Relaxed structures: Mg2C3

Superlattices of Mg2C3 and Cd2C3 were built with (010) interfaces. Each has n planes of Mg and then n of Cd, and n was varied. Each stands free: its atoms and lattice relaxed, so the two kinds of layer share one in-plane lattice. The two pure crystals are given unstrained, in the same structure.

Mg2C3 (C2/m), relaxed in LAK (VASP):
{"group": "C2/m", "cell": {"a": 4.725, "b": 4.674, "c": 5.099, "beta": 104.96}, "sites": [["C", "2a", 0, 0, 0], ["C", "4i", 0.19, 0, 0.2421], ["Mg", "4i", 0.1924, 0.5, 0.3064]]}

MgCdC3 (P2/m), 1 + 1 superlattice, unstable to distortion according to a learned potential, relaxed in PBEsol (VASP):
{"group": "P2/m", "cell": {"a": 5.188, "b": 4.663, "c": 5.194, "beta": 107.8}, "sites": [["C", "1a", 0, 0, 0], ["C", "1f", 0, 0.5, 0.5], ["C", "2m", 0.2268, 0, 0.2073], ["C", "2n", 0.2247, 0.5, 0.7116], ["Cd", "2m", 0.3065, 0, 0.6787], ["Mg", "2n", 0.3016, 0.5, 0.1735]]}

MgCdC3 (P2/m), 1 + 1 superlattice, unstable to distortion according to a learned potential, relaxed in LDA (SIESTA):
{"group": "P2/m", "cell": {"a": 5.074, "b": 4.637, "c": 5.169, "beta": 106.96}, "sites": [["C", "1a", 0, 0, 0], ["C", "1e", 0.5, 0.5, 0], ["C", "2m", 0.2099, 0, 0.2311], ["C", "2n", 0.2897, 0.5, 0.7685], ["Cd", "2m", 0.3157, 0, 0.6931], ["Mg", "2n", 0.1814, 0.5, 0.3022]]}

MgCdC3 (P2/c), 2 + 2 superlattice, unstable to distortion according to a learned potential, relaxed in PBEsol (VASP):
{"group": "P2/c", "cell": {"a": 5.158, "b": 9.379, "c": 5.156, "beta": 107.39}, "sites": [["C", "2e", 0, 0.1155, 0.75], ["C", "2e", 0, 0.3655, 0.25], ["C", "4g", 0.224, 0.3672, 0.462], ["C", "4g", 0.2322, 0.1177, 0.9531], ["Cd", "4g", 0.2997, 0.3729, 0.9299], ["Mg", "4g", 0.3059, 0.1229, 0.4292]]}

Cd2C3 (C2/m), relaxed in PBEsol (VASP):
{"group": "C2/m", "cell": {"a": 6.722, "b": 3.934, "c": 6.119, "beta": 114.26}, "sites": [["C", "2a", 0, 0, 0], ["C", "4i", 0.0535, 0, 0.2351], ["Cd", "4i", 0.2454, 0, 0.6837]]}

Cd2C3 (C2/m), relaxed in LAK (VASP):
{"group": "C2/m", "cell": {"a": 6.928, "b": 4.027, "c": 6.191, "beta": 113.58}, "sites": [["C", "2a", 0, 0, 0], ["C", "4i", 0.0597, 0, 0.233], ["Cd", "4i", 0.2426, 0, 0.6913]]}
